Relaxed surfaces of Ru7Ta6 (P-1)

Miller indices refer to the conventional cell with roughly a = 7.0 Å, b = 9.0 Å, c = 20.1 Å, alpha = 83.6°, beta = 91.5°, gamma = 103.6°. A slab's termination, or an adsorbate's site, needn't be the most stable one. Unless it was free, the lattice is the bulk crystal's, which may come from another functional.

A (001) slab with H added as an adsorbate (1 H, 42 Ru and 36 Ta atoms), relaxed in RPBE with the first 42 atoms held:
79
Lattice="7.0634 0 0 -2.1693 8.911 0 0 0 33.2019" pbc="T T F"
Ru 4.399 1.448 6.24
Ru 1.659 3.02 6.24
Ru -1.056 4.545 6.308
Ru 3.323 5.977 6.325
Ru 0.566 7.404 6.325
Ru -2.119 8.835 6.307
Ta 2.22 0.778 7.443
Ta -0.504 2.234 7.407
Ta 3.836 3.691 7.443
Ta 1.123 5.213 7.546
Ta 2.764 8.167 7.547
Ta -1.587 6.69 7.686
Ru 4.416 1.495 9.147
Ru 1.64 2.973 9.147
Ru 0.143 0.13 9.183
Ru 5.914 4.338 9.183
Ru 3.206 5.825 9.208
Ru 0.682 7.552 9.208
Ta 2.324 0.75 10.643
Ta -0.504 2.233 10.616
Ta 3.732 3.716 10.643
Ta 0.873 5.32 10.754
Ta 3.015 8.058 10.755
Ta -1.589 6.688 10.884
Ru 4.442 1.488 12.238
Ru 1.616 2.978 12.238
Ru 0.224 0.224 12.251
Ru 5.832 4.243 12.25
Ru 3.119 5.734 12.264
Ru 0.769 7.643 12.264
Ta 2.343 0.758 13.791
Ta -0.502 2.234 13.781
Ta 3.715 3.709 13.791
Ta 0.819 5.345 13.822
Ta 3.068 8.031 13.823
Ta -1.588 6.688 13.853
Ru 0.225 0.229 15.35
Ru 4.444 1.49 15.35
Ru 1.614 2.975 15.352
Ru 5.833 4.236 15.352
Ru 3.1 5.725 15.351
Ru 0.788 7.651 15.351
Ta 2.343 0.756 16.912
Ta -0.502 2.232 16.922
Ta 3.715 3.708 16.914
Ta 0.821 5.344 16.885
Ta -1.587 6.687 16.851
Ta 3.068 8.033 16.88
Ru 3.121 5.735 18.44
Ru 0.771 7.641 18.44
Ru 0.225 0.219 18.451
Ru 4.442 1.487 18.454
Ru 1.617 2.978 18.467
Ru 5.835 4.242 18.455
Ta -1.58 6.684 19.826
Ta 0.874 5.318 19.96
Ta 3.017 8.057 19.952
Ta 2.325 0.747 20.058
Ta -0.501 2.229 20.085
Ta 3.733 3.717 20.063
Ru 0.149 0.121 21.526
Ru 4.421 1.489 21.53
Ru 5.913 4.323 21.525
Ru 3.217 5.828 21.502
Ru 0.695 7.558 21.502
Ru 1.641 2.966 21.562
Ta -1.573 6.683 23.019
Ta 1.127 5.209 23.159
Ta 2.778 8.188 23.167
Ta 2.242 0.785 23.267
Ta -0.515 2.208 23.304
Ta 3.836 3.659 23.268
Ru -1.058 4.523 24.398
Ru 3.329 5.966 24.381
Ru 0.586 7.406 24.386
Ru -2.113 8.82 24.415
Ru 4.4 1.442 24.535
Ru 1.664 3.018 24.477
H 4.4 1.397 26.191

A (001) slab with H added as an adsorbate (1 H, 42 Ru and 36 Ta atoms), relaxed in RPBE with the first 42 atoms held:
79
Lattice="7.0634 0 0 -2.1693 8.911 0 0 0 33.2019" pbc="T T F"
Ru 4.399 1.448 6.24
Ru 1.659 3.02 6.24
Ru -1.056 4.545 6.308
Ru 3.323 5.977 6.325
Ru 0.566 7.404 6.325
Ru -2.119 8.835 6.307
Ta 2.22 0.778 7.443
Ta -0.504 2.234 7.407
Ta 3.836 3.691 7.443
Ta 1.123 5.213 7.546
Ta 2.764 8.167 7.547
Ta -1.587 6.69 7.686
Ru 4.416 1.495 9.147
Ru 1.64 2.973 9.147
Ru 0.143 0.13 9.183
Ru 5.914 4.338 9.183
Ru 3.206 5.825 9.208
Ru 0.682 7.552 9.208
Ta 2.324 0.75 10.643
Ta -0.504 2.233 10.616
Ta 3.732 3.716 10.643
Ta 0.873 5.32 10.754
Ta 3.015 8.058 10.755
Ta -1.589 6.688 10.884
Ru 4.442 1.488 12.238
Ru 1.616 2.978 12.238
Ru 0.224 0.224 12.251
Ru 5.832 4.243 12.25
Ru 3.119 5.734 12.264
Ru 0.769 7.643 12.264
Ta 2.343 0.758 13.791
Ta -0.502 2.234 13.781
Ta 3.715 3.709 13.791
Ta 0.819 5.345 13.822
Ta 3.068 8.031 13.823
Ta -1.588 6.688 13.853
Ru 0.225 0.229 15.35
Ru 4.444 1.49 15.35
Ru 1.614 2.975 15.352
Ru 5.833 4.236 15.352
Ru 3.1 5.725 15.351
Ru 0.788 7.651 15.351
Ta 2.343 0.756 16.912
Ta -0.503 2.233 16.921
Ta 3.715 3.708 16.912
Ta 0.82 5.346 16.883
Ta -1.588 6.688 16.853
Ta 3.069 8.032 16.885
Ru 3.118 5.732 18.441
Ru 0.772 7.643 18.44
Ru 0.224 0.223 18.452
Ru 4.442 1.488 18.466
Ru 1.615 2.979 18.467
Ru 5.833 4.243 18.453
Ta -1.589 6.692 19.827
Ta 0.867 5.32 19.957
Ta 3.02 8.056 19.961
Ta 2.326 0.75 20.058
Ta -0.504 2.234 20.088
Ta 3.731 3.713 20.062
Ru 0.139 0.147 21.525
Ru 5.907 4.328 21.522
Ru 3.192 5.812 21.495
Ru 0.691 7.556 21.498
Ru 4.415 1.493 21.56
Ru 1.636 2.974 21.56
Ta -1.595 6.691 22.989
Ta 1.114 5.218 23.164
Ta 2.77 8.164 23.161
Ta 2.224 0.777 23.251
Ta -0.504 2.236 23.306
Ta 3.831 3.688 23.262
Ru -1.067 4.553 24.4
Ru 3.303 5.979 24.375
Ru 0.499 7.415 24.424
Ru -2.07 8.802 24.441
Ru 4.407 1.44 24.465
Ru 1.657 3.011 24.472
H -0.838 8.005 25.59

A (001) slab (42 Ru and 36 Ta atoms), relaxed in RPBE with the first 42 atoms held:
78
Lattice="7.0634 0 0 -2.1693 8.911 0 0 0 33.2019" pbc="T T F"
Ru 4.399 1.448 6.24
Ru 1.659 3.02 6.24
Ru -1.056 4.545 6.308
Ru 3.323 5.977 6.325
Ru 0.566 7.404 6.325
Ru -2.119 8.835 6.307
Ta 2.22 0.778 7.443
Ta -0.504 2.234 7.407
Ta 3.836 3.691 7.443
Ta 1.123 5.213 7.546
Ta 2.764 8.167 7.547
Ta -1.587 6.69 7.686
Ru 4.416 1.495 9.147
Ru 1.64 2.973 9.147
Ru 0.143 0.13 9.183
Ru 5.914 4.338 9.183
Ru 3.206 5.825 9.208
Ru 0.682 7.552 9.208
Ta 2.324 0.75 10.643
Ta -0.504 2.233 10.616
Ta 3.732 3.716 10.643
Ta 0.873 5.32 10.754
Ta 3.015 8.058 10.755
Ta -1.589 6.688 10.884
Ru 4.442 1.488 12.238
Ru 1.616 2.978 12.238
Ru 0.224 0.224 12.251
Ru 5.832 4.243 12.25
Ru 3.119 5.734 12.264
Ru 0.769 7.643 12.264
Ta 2.343 0.758 13.791
Ta -0.502 2.234 13.781
Ta 3.715 3.709 13.791
Ta 0.819 5.345 13.822
Ta 3.068 8.031 13.823
Ta -1.588 6.688 13.853
Ru 0.225 0.229 15.35
Ru 4.444 1.49 15.35
Ru 1.614 2.975 15.352
Ru 5.833 4.236 15.352
Ru 3.1 5.725 15.351
Ru 0.788 7.651 15.351
Ta 2.343 0.756 16.912
Ta -0.503 2.232 16.921
Ta 3.715 3.708 16.912
Ta 0.819 5.345 16.883
Ta -1.588 6.688 16.853
Ta 3.069 8.031 16.883
Ru 3.118 5.733 18.44
Ru 0.771 7.643 18.44
Ru 0.225 0.223 18.453
Ru 4.443 1.486 18.466
Ru 1.615 2.978 18.466
Ru 5.833 4.241 18.454
Ta -1.587 6.688 19.826
Ta 0.868 5.32 19.956
Ta 3.021 8.055 19.955
Ta 2.327 0.752 20.059
Ta -0.503 2.231 20.086
Ta 3.731 3.713 20.058
Ru 0.151 0.135 21.522
Ru 5.908 4.326 21.521
Ru 3.2 5.815 21.495
Ru 0.691 7.561 21.495
Ru 4.419 1.491 21.56
Ru 1.64 2.973 21.56
Ta -1.586 6.686 23.001
Ta 1.12 5.215 23.153
Ta 2.77 8.161 23.155
Ta 2.223 0.778 23.261
Ta -0.5 2.231 23.299
Ta 3.836 3.686 23.259
Ru -1.058 4.545 24.399
Ru 3.325 5.971 24.38
Ru 0.564 7.4 24.381
Ru -2.115 8.828 24.399
Ru 4.402 1.443 24.469
Ru 1.659 3.023 24.47
